Relaxed structures: amorphous SiO2/HfO2 with an oxide layer of 50% Pr and 50% V

Each slab has the added oxide between SiO2 below and HfO2 above. Learned potentials melted, quenched and relaxed it. DFT then relaxed only its middle, for up to 12 steps.

A slab (Hf24O112Pr4Si24V4), relaxed in r2SCAN:
168
Lattice="10.5 0 0 0 10.5 0 0 0 30" pbc="T T F"
O 9.89 1.242 5.32
O 2.17 0.05 5.361
O 4.675 0.869 5.386
O 7.197 1.579 5.563
O 4.207 8.718 5.723
O 5.341 3.475 5.841
Si 0.76 0.581 6.014
Si 3.661 10.243 5.991
Si 5.706 1.906 6.106
O 4.379 6.017 6.1
O 2.787 3.875 6.203
Si 8.631 1.666 6.314
Si 4.265 4.461 6.555
Si 4.683 7.5 6.713
O 0.191 9.733 6.72
O 1.183 1.843 6.939
O 8.65 3.185 6.903
O 0.354 4.46 6.871
O 6.298 7.531 6.975
Si 1.56 3.396 7.15
O 8.454 5.859 7.278
Si 9.352 4.511 7.506
O 8.646 0.603 7.556
O 3.704 10.429 7.616
O 5.608 1.663 7.723
Si 7.62 7.162 7.862
O 8.622 8.437 7.859
Si 9.533 9.768 7.863
O 3.813 7.754 8.069
O 4.452 4.374 8.18
Si 4.726 0.668 8.646
O 2.054 3.38 8.695
O 9.582 4.357 9.103
O 10.396 10.007 9.191
Si 3.57 3.423 9.274
O 7.122 6.694 9.311
O 3.93 1.847 9.45
Si 3.489 7.858 9.637
O 5.427 10.274 9.79
O 2.536 9.179 9.919
O 2.579 6.62 10.127
Si 0.942 9.442 10.273
O 4.894 7.683 10.439
Si 9.954 4.184 10.64
Si 6.483 7.432 10.578
O 0.337 7.949 10.565
O 10.41 2.641 10.823
O 3.563 3.911 10.833
O 7.281 8.848 10.784
O 0.644 5.218 10.965
Si 1.251 6.683 11.039
Si 6.261 10.11 11.246
O 0.864 0.09 11.414
O 6.909 1.087 11.538
O 8.781 4.656 11.637
Si 0.595 1.624 11.874
O 6.422 3.742 11.941
O 6.814 6.45 11.856
Si 3.424 3.02 12.202
O 2.015 2.24 12.312
O 4.617 1.958 12.383
Si 7.391 4.95 12.405
Si 6.224 2.216 12.525
O 1.526 7.1 12.573
O 5.75 9.479 12.624
O 10.01 1.58 13.09
O 3.497 3.992 13.519
Pr 7.158 7.99 13.805
O 6.758 2.208 14.033
O 0.959 4.853 13.989
O 7.514 5.227 13.979
Si 1.23 6.497 14.02
O 8.504 9.939 14.501
V 9.668 0.705 14.572
Si 2.499 4.663 14.575
O 2.697 6.282 14.735
O 0.083 7.341 14.766
O 5.287 7.492 14.874
O 0.619 0.061 15.035
O 9.015 1.681 15.842
Pr 7.297 3.426 15.802
O 2.542 4.046 16.055
O 8.251 7.677 16.122
V 9.866 7.327 16.423
V 4.793 7.472 16.473
O 3.512 1.646 16.582
O 3.226 8.099 16.564
Pr 2.198 10.143 16.755
Pr 7.703 10.314 16.93
O 6.387 1.732 17.101
O 5.203 5.843 17.076
O 10.187 5.799 17.061
O 0.076 8.732 17.178
O 5.733 8.785 17.182
O 1.108 1.89 17.256
V 2.575 2.818 17.277
O 3.814 3.184 18.635
O 9.275 0.194 18.831
O 1.409 3.728 18.833
O 6.452 3.755 18.847
O 4.082 0.067 18.886
O 9.347 3.57 18.935
O 1.358 10.479 18.932
O 6.636 0.007 18.995
Hf 5.523 1.829 18.965
O 1.339 7.099 19.003
O 6.639 7.18 19.027
O 9.339 7.182 19.047
O 4.118 7.219 19.077
Hf 0.138 1.901 19.196
Hf 0.147 5.4 19.226
Hf 5.483 5.552 19.151
Hf 0.194 8.789 19.355
Hf 5.427 8.859 19.366
Hf 7.962 3.659 20.436
Hf 2.816 0.12 20.487
Hf 8.037 0.149 20.523
O 6.894 1.905 20.53
Hf 2.783 3.59 20.474
Hf 2.727 7.082 20.505
Hf 8.003 7.139 20.533
O 1.607 1.873 20.595
O 1.622 5.32 20.735
O 6.903 5.389 20.72
O 4.177 5.23 20.772
O 1.663 8.849 20.787
O 6.901 8.893 20.83
O 9.425 1.831 20.917
O 4.17 1.885 20.882
O 9.432 5.352 20.897
O 9.43 8.959 20.944
O 4.167 8.946 20.983
O 3.034 0.125 22.605
O 8.284 0.123 22.598
O 3.043 3.618 22.604
O 8.294 3.612 22.6
O 3.036 7.127 22.608
O 8.288 7.122 22.601
O 0.312 0.123 22.799
O 5.562 0.121 22.8
O 0.321 3.619 22.792
O 5.571 3.62 22.792
O 0.314 7.122 22.799
O 5.563 7.123 22.802
Hf 4.449 1.872 23.087
Hf 9.7 1.871 23.084
Hf 4.454 5.369 23.088
Hf 9.705 5.367 23.083
Hf 4.447 8.873 23.093
Hf 9.699 8.873 23.085
Hf 1.783 0.123 24.189
Hf 7.035 0.12 24.185
Hf 1.787 3.62 24.186
Hf 7.038 3.617 24.183
Hf 1.785 7.122 24.19
Hf 7.037 7.12 24.186
O 0.635 1.875 24.614
O 3.078 1.872 24.561
O 5.888 1.873 24.613
O 8.328 1.867 24.558
O 0.641 5.369 24.612
O 3.081 5.371 24.557
O 5.893 5.368 24.613
O 8.332 5.366 24.551
O 0.635 8.872 24.612
O 3.076 8.877 24.565
O 5.888 8.871 24.615
O 8.328 8.872 24.556

A slab (Hf24O112Pr4Si24V4), relaxed in r2SCAN:
168
Lattice="10.5 0 0 0 10.5 0 0 0 30" pbc="T T F"
O 2.688 8.373 5.345
O 8.114 7.74 5.442
O 5.634 8.903 5.385
O 8.917 5.226 5.677
O 0.233 7.231 5.666
O 9.83 2.774 5.889
O 2.514 5.866 6.015
Si 4.132 8.754 6.047
O 7.098 3.295 6.093
Si 9.237 6.753 6.105
O 1.936 1.716 6.165
Si 1.753 7.309 6.192
Si 7.04 8.724 6.189
O 4.945 4.82 6.335
O 4.581 2.198 6.355
Si 8.638 3.799 6.39
O 7.721 10.191 6.408
Si 0.407 1.832 6.717
O 3.812 10.216 6.655
O 10.269 0.332 6.761
Si 5.612 3.394 6.759
Si 3.354 1.25 6.866
Si 3.883 5.871 6.91
O 4.424 7.41 6.935
Si 8.854 0.055 7.521
O 9.16 6.843 7.728
O 6.888 8.104 7.71
O 1.863 7.658 7.812
O 8.757 3.938 8.017
O 0.353 2.418 8.255
O 3.043 1.366 8.435
O 8.46 1.379 8.371
O 5.71 3.415 8.363
O 3.432 5.638 8.465
Si 8.254 7.881 8.582
O 9.001 9.326 8.565
Si 9.342 2.672 8.848
Si 2.546 6.866 9.09
Si 3.177 1.875 9.976
Si 5.541 3.542 9.963
O 1.301 6.322 9.959
O 7.727 7.226 9.967
O 3.472 7.816 10.008
O 3.931 3.323 10.164
O 9.621 2.92 10.412
O 6.25 4.934 10.426
O 1.69 1.993 10.59
O 4.112 0.8 10.784
O 6.223 2.332 10.831
Si 6.825 6.34 11.011
Si 0.519 2.859 11.275
Si 5.549 1.009 11.542
Si 1.308 5.89 11.518
O 5.49 7.134 11.531
Si 3.896 7.458 11.537
O 1.07 4.313 11.601
O 6.525 10.255 11.666
O 2.806 6.336 12.051
O 7.843 6.18 12.261
O 0.04 6.556 12.258
O 3.696 8.757 12.487
O 1.585 10.497 12.529
O 0.081 2.169 12.68
O 5.196 1.329 13.144
Si 9.196 6.375 13.175
Si 0.297 0.702 13.266
O 3.02 3.597 13.309
O 9.513 10.212 13.277
Si 2.521 9.449 13.354
Pr 7.297 9.423 13.616
O 9.034 7.821 13.929
O 1.518 8.407 14.061
O 9.332 5.197 14.239
O 5.595 6.427 14.213
Si 4.602 0.828 14.541
O 3.322 10.323 14.486
O 0.601 0.621 14.876
V 3.14 3.516 14.878
Hf 10.408 9.048 14.986
O 7.952 2.242 15.23
O 4.079 2.099 15.416
O 5.666 10.459 15.411
O 3.751 4.933 15.701
O 1.637 3.342 15.806
V 5.693 6.757 15.765
O 6.977 7.945 15.861
O 8.595 10.138 15.921
Pr 9.774 4.258 16.172
O 4.316 7.734 16.362
V 8.138 1.306 16.518
O 9.825 7.734 16.528
O 1.294 9.275 16.666
O 6.3 5.514 16.884
O 0.992 5.703 16.881
Pr 1.419 1.132 17.039
O 9.571 1.935 17.168
Hf 4.722 9.491 17.16
Hf 2.712 4.81 17.428
Hf 8.231 8.61 17.405
O 6.706 1.783 17.607
Hf 1.097 7.573 17.638
O 3.432 0.355 17.865
O 6.535 9.603 17.851
O 4.452 3.606 18.142
O 8.635 4.285 18.34
O 1.819 3.352 18.45
O 2.822 6.602 18.419
V 5.573 2.507 18.74
O 8.088 7.058 18.744
Hf 6.855 5.43 18.784
O 8.858 10.083 18.753
O 4.506 8.98 19.239
O 0.263 7.718 19.374
O 1.162 10.48 19.361
O 6.598 3.5 19.67
O 5.003 1.26 19.774
O 5.456 6.365 19.768
Hf 3.088 10.488 19.926
O 10.444 2.179 20.14
Pr 6.63 10.036 20.099
Hf 8.841 3.459 20.173
Hf 3.691 6.966 20.25
Hf 9.886 0.193 20.314
Hf 1.551 3.517 20.392
O 10.457 4.855 20.366
Hf 9.379 6.804 20.4
O 8.129 1.455 20.762
O 2.753 5.185 20.795
O 7.984 5.287 20.803
O 2.594 1.765 20.855
O 2.722 8.678 20.888
O 8.426 8.674 20.911
O 4.161 3.429 22.476
O 9.412 3.422 22.479
O 4.167 6.922 22.476
O 9.416 6.924 22.476
O 4.166 10.42 22.479
O 9.415 10.421 22.478
O 1.636 3.423 22.674
O 6.886 3.423 22.672
O 1.642 6.925 22.668
O 6.891 6.924 22.675
O 1.639 10.423 22.674
O 6.889 10.422 22.67
Hf 2.752 1.673 22.963
Hf 8.003 1.673 22.962
Hf 2.755 5.174 22.96
Hf 8.003 5.173 22.962
Hf 2.758 8.674 22.962
Hf 8.008 8.673 22.963
Hf 0.166 3.422 24.062
Hf 5.415 3.423 24.06
Hf 0.173 6.923 24.058
Hf 5.42 6.923 24.062
Hf 0.17 10.421 24.062
Hf 5.423 10.421 24.06
O 4.126 1.679 24.431
O 9.375 1.674 24.435
O 4.123 5.176 24.437
O 9.376 5.176 24.433
O 4.131 8.672 24.436
O 9.382 8.674 24.436
O 1.316 1.672 24.489
O 6.566 1.671 24.485
O 1.316 5.173 24.483
O 6.565 5.172 24.486
O 1.323 8.671 24.485
O 6.572 8.674 24.488

A slab (Hf24O112Pr4Si24V4), relaxed in r2SCAN:
168
Lattice="10.5 0 0 0 10.5 0 0 0 30" pbc="T T F"
O 8.064 9.692 5.376
O 6.904 7.275 5.617
O 8.141 2.042 5.817
O 1.685 6.778 5.887
O 9.667 7.594 5.892
O 1.143 9.414 5.881
O 4.306 6.373 6.014
Si 8.178 8.204 6.081
O 1.596 1.596 6.195
O 2.412 4.269 6.255
Si 8.206 0.493 6.371
Si 0.683 7.931 6.415
Si 2.838 5.842 6.541
O 10.346 3.455 6.57
Si 5.647 7.048 6.67
Si 0.858 0.258 6.763
Si 1.409 3.101 6.828
O 9.749 0.4 6.885
Si 8.802 3.103 6.894
O 8.108 4.556 7.069
O 5.395 8.51 7.399
O 6.993 0.261 7.466
O 7.948 8.412 7.702
O 6.148 6.028 7.818
O 0.767 7.976 8.045
O 2.857 6.079 8.135
Si 6.639 9.309 8.134
O 8.52 2.298 8.29
O 1.36 10.481 8.286
O 1.627 2.932 8.415
Si 7.375 5.182 8.386
Si 0.899 9.18 9.136
O 6.852 3.969 9.32
O 8.305 5.912 9.544
Si 2.749 6.987 9.543
Si 7.657 2.623 9.596
O 2.319 8.59 9.733
O 6.347 9.422 9.714
O 6.665 1.437 9.985
Si 1.486 2.69 9.991
O 4.285 7.008 10.118
O 10.156 9.19 10.122
O 0.396 1.532 10.427
O 1.764 6.213 10.511
Si 6.735 0.058 10.799
O 2.828 2.41 10.836
O 8.642 2.833 10.816
O 0.62 3.863 10.818
Si 7.942 6.093 11.145
O 6.343 6.032 11.303
Si 10.124 2.66 11.376
O 8.172 10.177 11.444
O 8.62 7.512 11.532
Si 9.331 8.973 11.497
Si 4.969 6.845 11.559
O 5.822 0.42 12.115
O 5.659 8.297 12.083
O 4.815 2.886 12.253
O 8.417 4.977 12.301
Si 3.194 2.693 12.411
Pr 1.691 5.882 12.649
O 3.995 6.415 12.746
O 10.112 9.309 12.832
Si 5.839 1.871 12.913
O 10.143 2.44 12.932
O 7.337 2.476 12.993
O 2.478 3.905 13.1
O 2.965 1.417 13.457
Si 7.706 4.043 13.45
V 5.644 8.96 13.664
Pr 9.178 0.625 13.854
O 6.27 4.703 13.86
O 10.169 6.627 14.031
O 4.154 9.742 14.039
O 7.07 9.716 14.155
O 5.381 1.54 14.436
Si 3.943 0.779 14.575
O 8.46 3.784 14.866
O 5.623 7.744 14.86
Hf 5.682 5.77 15.332
O 1.913 6.701 15.416
V 0.123 6.674 15.583
O 1.583 9.512 15.577
O 7.584 6.382 15.749
O 8.761 0.343 16.056
O 3.682 0.684 16.162
O 10.294 5.173 16.276
O 3.843 5.215 16.414
Pr 7.576 8.83 16.391
Hf 8.306 4.719 16.588
O 9.805 7.869 16.596
O 1.255 1.312 16.79
O 3.874 7.925 16.774
V 2.094 10.383 16.81
O 6.222 4.619 16.928
V 2.887 6.601 16.887
Pr 9.759 1.158 17.96
O 1.518 6.738 18.11
O 8.547 3.47 18.246
O 3.432 2.738 18.307
O 6.533 7.138 18.26
O 0.902 9.643 18.253
O 3.411 9.917 18.349
Hf 4.717 4.316 18.406
O 8.729 9.501 18.396
O 6.034 9.898 18.351
O 5.951 2.615 18.452
O 9.226 5.934 18.596
O 3.952 6.286 18.659
Hf 10.07 8.001 18.708
Hf 4.659 1.07 18.768
O 0.378 3.283 18.788
Hf 4.78 8.2 18.785
Si 9.805 4.465 19.32
O 8.362 1.142 19.908
Hf 2.037 2.784 19.9
Hf 7.298 2.832 19.938
Hf 7.411 6.383 19.937
Hf 2.297 6.341 20.029
Hf 7.411 9.824 19.955
Hf 2.036 9.889 19.981
O 3.147 4.485 20.101
O 5.972 4.692 20.106
O 3.251 1.099 20.219
O 8.578 7.983 20.233
O 3.294 8.17 20.21
O 0.748 1.051 20.347
O 5.894 1.03 20.427
O 0.55 5.032 20.363
O 0.755 8.091 20.37
O 8.566 4.458 20.454
O 5.983 8.151 20.461
O 1.819 2.877 22.056
O 7.075 2.874 22.064
O 1.824 6.373 22.056
O 7.075 6.367 22.061
O 1.819 9.87 22.055
O 7.069 9.876 22.063
O 4.545 2.873 22.249
O 9.789 9.873 22.247
O 9.795 2.877 22.26
O 4.547 6.373 22.258
O 9.796 6.376 22.253
O 4.543 9.876 22.258
Hf 0.405 1.123 22.536
Hf 5.66 1.125 22.547
Hf 0.41 4.627 22.541
Hf 5.662 4.622 22.544
Hf 0.409 8.127 22.538
Hf 5.657 8.124 22.544
Hf 3.072 2.873 23.64
Hf 3.071 6.372 23.644
Hf 8.325 6.373 23.646
Hf 3.069 9.873 23.642
Hf 8.323 9.872 23.645
Hf 8.323 2.874 23.651
O 1.772 1.123 24.009
O 7.026 1.127 24.023
O 1.774 4.628 24.018
O 7.026 4.623 24.022
O 1.776 8.125 24.013
O 7.028 8.123 24.014
O 4.214 1.128 24.068
O 9.467 1.119 24.064
O 4.216 4.619 24.063
O 9.469 4.628 24.069
O 4.217 8.122 24.068
O 9.47 8.126 24.066

A slab (Hf24O112Pr4Si24V4), relaxed in r2SCAN:
168
Lattice="10.5 0 0 0 10.5 0 0 0 30" pbc="T T F"
O 3.106 8.949 5.314
O 0.48 10.253 5.343
O 5.95 8.423 5.465
O 4.925 0.256 5.795
O 8.492 9.428 5.902
O 8.967 1.576 6.044
Si 4.584 9.181 5.992
Si 1.683 9.349 6.037
O 7.892 6.78 6.14
Si 9.61 0.079 6.222
Si 7.364 8.308 6.31
O 0.907 7.991 6.431
O 6.48 2.259 6.558
O 8.209 4.13 6.734
O 10.202 5.732 6.853
Si 5.309 1.259 6.999
Si 8.014 2.541 6.966
Si 8.597 5.654 7.084
O 2.145 10.183 7.349
O 3.987 2.076 7.367
Si 0.682 6.831 7.509
O 4.511 8.769 7.586
O 10.131 0.107 7.779
O 2.105 6.207 7.881
O 7.072 8.589 7.893
Si 1.116 0.447 8.342
O 5.833 0.377 8.262
O 1.533 2.036 8.327
O 8.243 2.182 8.538
Si 5.747 9.278 8.532
Si 3.064 2.583 8.566
O 3.358 4.165 8.633
O 8.265 6.064 8.634
O 0.012 7.313 8.914
Si 2.675 5.5 9.2
O 1.721 10.259 9.64
Si 9.074 7.049 9.664
O 3.823 6.476 9.861
Si 8.467 1.53 10.007
O 3.568 1.956 9.963
O 5.411 8.737 9.982
O 9.71 0.501 10.255
O 8.758 8.523 10.315
O 1.579 5.212 10.468
O 7.226 0.655 10.587
Si 4.409 7.707 10.749
O 8.812 6.062 10.894
O 8.728 2.767 11.034
Si 9.651 9.611 11.147
Si 2.038 9.752 11.113
O 3.166 8.595 11.306
O 0.629 9.018 11.42
Si 3.656 1.667 11.564
O 4.943 0.709 11.818
O 2.459 0.584 11.931
O 5.372 7.156 11.931
Si 6.49 0.476 12.036
Si 1.113 4.892 12.02
O 0.961 3.273 12.243
O 3.827 3.017 12.377
Si 8.649 5.853 12.461
Si 8.284 2.9 12.575
O 6.636 9.475 12.613
O 10.241 5.52 12.743
O 9.188 9.998 12.66
O 7.742 4.46 12.752
O 7.047 1.863 12.862
O 2.254 5.448 13.087
O 7.76 7.05 13.101
Si 6.316 7.926 13.088
Si 0.518 2.585 13.676
O 9.396 2.743 13.71
Pr 5.381 3.955 13.77
O 0.755 1.034 13.956
O 0.935 8.855 14.032
V 10.299 10.02 14.119
O 5.484 7.848 14.424
O 1.283 3.472 14.819
V 2.212 4.959 14.8
O 4.935 2.202 14.949
Pr 3.09 8.364 15.137
O 3.85 5.027 15.264
O 9.46 9.852 15.534
O 6.504 0.07 15.685
O 1.483 6.133 15.661
O 3.736 10.365 15.839
O 6.53 4.802 15.872
V 5.084 0.896 16.022
O 9.133 6.404 15.954
O 1.224 8.471 16.732
V 7.9 5.613 16.753
O 4.141 7.379 16.91
O 0.693 1.188 17.115
Pr 7.573 9.071 17.074
Hf 4.991 5.556 17.234
O 6.86 6.804 17.455
O 5.175 1.543 17.605
Hf 0.497 6.621 17.611
O 3.616 4.315 17.897
Hf 0.527 9.922 17.93
O 0.836 4.551 17.982
O 8.686 4.885 18.039
O 9.609 8.026 18.17
Hf 0.709 2.596 18.495
O 5.66 9.287 18.515
O 6.028 4.325 18.607
O 9.031 10.327 18.561
O 2.115 7.075 18.701
Hf 3.829 8.244 18.745
O 2.476 9.863 18.692
Hf 4.573 2.857 19.012
O 2.553 2.385 19.299
O 9.338 2.617 19.279
O 4.7 6.513 19.385
O 0.617 0.865 19.822
O 10.448 6.237 19.786
Pr 2.33 5.147 19.952
O 7.131 1.27 20.056
Hf 9.242 4.563 20.078
Hf 9.306 7.853 20.183
Hf 2.571 0.466 20.341
Hf 9.02 0.819 20.256
O 4.443 1.205 20.297
Hf 6.119 5.362 20.34
O 7.848 6.385 20.294
Hf 5.91 10.279 20.259
O 4.359 4.021 20.721
O 0.353 8.944 20.747
O 4.014 9.165 20.696
O 7.706 9.195 20.733
O 0.539 3.799 20.753
O 7.504 3.887 20.834
O 2.329 5.133 22.381
O 5.828 5.129 22.378
O 9.331 5.133 22.378
O 2.327 10.381 22.372
O 5.828 10.381 22.376
O 9.328 10.382 22.375
O 2.331 2.606 22.571
O 5.83 2.602 22.572
O 9.331 2.606 22.576
O 2.331 7.854 22.574
O 5.831 7.852 22.57
O 9.329 7.854 22.572
Hf 0.581 3.721 22.863
Hf 4.081 3.719 22.861
Hf 7.581 3.718 22.86
Hf 0.579 8.969 22.857
Hf 4.082 8.967 22.856
Hf 7.582 8.969 22.859
Hf 2.33 1.13 23.958
Hf 5.83 1.13 23.962
Hf 9.33 1.13 23.961
Hf 2.329 6.383 23.966
Hf 5.83 6.381 23.962
Hf 9.329 6.382 23.963
O 0.579 5.087 24.337
O 4.082 5.085 24.334
O 7.58 5.086 24.332
O 0.58 10.336 24.328
O 4.08 10.335 24.326
O 7.581 10.335 24.333
O 0.583 2.276 24.385
O 4.08 2.276 24.386
O 7.579 2.276 24.387
O 0.579 7.529 24.385
O 4.081 7.528 24.386
O 7.578 7.527 24.387

A slab (Hf24O112Pr4Si24V4), relaxed in r2SCAN:
168
Lattice="10.5 0 0 0 10.5 0 0 0 30" pbc="T T F"
O 5.563 3.87 5.383
O 8.309 4.967 5.397
O 2.836 3.386 5.617
O 0.028 6.51 5.656
O 0.514 9.245 5.772
O 0.252 3.848 5.88
O 1.137 1.319 6.075
Si 7.028 4.199 6.085
Si 9.777 5.136 6.119
O 6.629 0.207 6.277
O 9.182 0.542 6.296
O 7.637 2.713 6.293
Si 4.324 3.213 6.259
O 4.456 1.588 6.388
Si 1.472 2.885 6.353
O 4.326 9.26 6.436
Si 0.607 7.782 6.487
Si 0.201 0.11 6.608
Si 5.103 0.162 6.829
Si 7.81 1.194 6.793
O 2.194 7.564 6.805
O 6.644 5.121 7.38
Si 3.623 8.075 7.375
O 4.559 6.758 7.589
O 4.365 4.037 7.681
O 9.522 5.233 7.706
O 10.154 7.907 7.81
O 1.792 2.909 7.945
Si 5.218 5.362 8.148
O 0.399 10.289 8.229
O 5.194 0.178 8.437
O 7.838 1.337 8.395
O 3.38 8.829 8.801
Si 10.381 8.952 9.042
Si 9.634 4.856 9.257
Si 1.439 2.962 9.531
O 8.537 3.705 9.501
Si 4.309 9.924 9.568
Si 7.797 2.285 9.718
O 0.604 4.332 9.669
O 5.513 5.497 9.684
O 9.046 9.322 9.918
O 0.495 1.745 10.11
O 0.798 8.153 10.119
O 9.455 6.162 10.205
O 3.359 0.473 10.284
O 6.375 2.631 10.409
O 2.721 2.944 10.515
O 5.277 9.246 10.664
O 8.556 1.474 10.884
Si 0.002 7.058 11.063
Si 5.206 5.877 11.203
O 3.679 6.386 11.315
Si 10.073 1.507 11.419
Si 3.181 1.631 11.405
Si 8.953 9.325 11.553
O 6.228 7.038 11.696
O 1.075 6.199 11.845
Si 5.852 2.983 11.917
Si 6.003 8.626 11.961
O 4.583 2.009 12.133
O 5.45 4.545 12.053
O 9.629 7.953 12.114
O 7.446 9.391 12.107
O 10.033 10.477 12.122
O 2.165 1.058 12.482
O 10.327 2.632 12.517
Si 2.549 6.265 12.48
O 6.933 2.823 13.149
O 2.701 7.717 13.288
O 5.129 8.783 13.321
O 2.784 5.005 13.385
Pr 1.319 10.199 14.037
Si 10.353 2.862 14.135
O 10.22 4.505 14.284
V 3.978 8.011 14.556
O 9.146 2.021 14.768
O 1.24 2.338 14.799
O 4.878 3.07 14.806
V 6.512 2.941 14.905
O 0.47 7.117 15.059
O 3.311 9.426 15.277
Pr 2.737 4.098 15.366
V 10.151 5.805 15.498
O 3.272 6.667 15.543
O 5.435 7.651 15.602
O 6.802 1.446 15.734
O 10.388 10.105 15.815
O 8.555 6.369 15.861
O 7.018 4.033 16.127
O 7.522 9.559 16.152
Hf 8.808 0.681 16.279
Pr 5.192 10.495 16.448
O 0.647 5.001 16.745
Hf 7.344 7.686 16.827
O 4.177 2.274 17.129
Hf 4.21 6.923 17.356
O 9.114 2.857 17.491
O 3.825 4.914 17.532
O 5.533 8.578 17.792
O 6.274 6.057 17.954
Pr 0.515 9.013 18.023
O 2.318 7.284 18.09
O 2.125 0.125 18.25
O 9.213 0.172 18.163
Hf 7.516 3.97 18.16
O 8.722 7.901 18.218
O 2.052 3.09 18.289
V 3.814 3.307 18.343
Hf 0.148 3.867 18.446
O 5.658 0.474 18.615
O 9.06 5.215 18.584
O 5.586 3.673 19.051
O 7.662 2.446 19.576
O 4.304 7.399 19.626
Hf 1.968 1.18 19.81
O 0.166 2.283 19.764
Hf 5.578 9.121 19.755
Hf 9.104 0.984 19.921
O 3.795 2.246 19.894
Hf 8.821 6.763 19.915
Hf 5.598 5.837 19.965
Hf 2.071 6.472 19.959
O 0.282 7.494 19.964
Hf 5.799 1.736 20.072
O 0.773 4.952 20.11
O 6.952 7.605 20.183
O 3.73 5.072 20.438
O 7.429 5.078 20.437
O 0.357 10.331 20.388
O 3.984 10.14 20.488
O 7.248 10.417 20.471
O 2.103 1.022 22.049
O 5.608 1.019 22.048
O 9.107 1.023 22.049
O 2.112 6.272 22.062
O 5.611 6.271 22.062
O 9.114 6.276 22.069
O 2.112 8.992 22.246
O 5.61 8.99 22.247
O 2.107 3.745 22.254
O 5.611 3.744 22.251
O 9.11 3.749 22.257
O 9.111 8.995 22.255
Hf 3.86 4.86 22.543
Hf 7.36 4.863 22.548
Hf 0.362 10.11 22.531
Hf 3.861 10.109 22.529
Hf 7.359 10.108 22.533
Hf 0.36 4.863 22.55
Hf 2.107 2.27 23.637
Hf 5.608 2.27 23.636
Hf 9.107 2.27 23.638
Hf 2.114 7.526 23.644
Hf 5.611 7.524 23.645
Hf 9.113 7.527 23.651
O 0.355 0.976 24.006
O 3.858 0.977 24
O 7.357 0.976 24.005
O 0.368 6.23 24.026
O 3.863 6.229 24.017
O 7.361 6.229 24.023
O 0.358 3.417 24.072
O 3.858 3.418 24.066
O 7.357 3.417 24.07
O 0.365 8.673 24.064
O 3.862 8.674 24.065
O 7.359 8.672 24.066
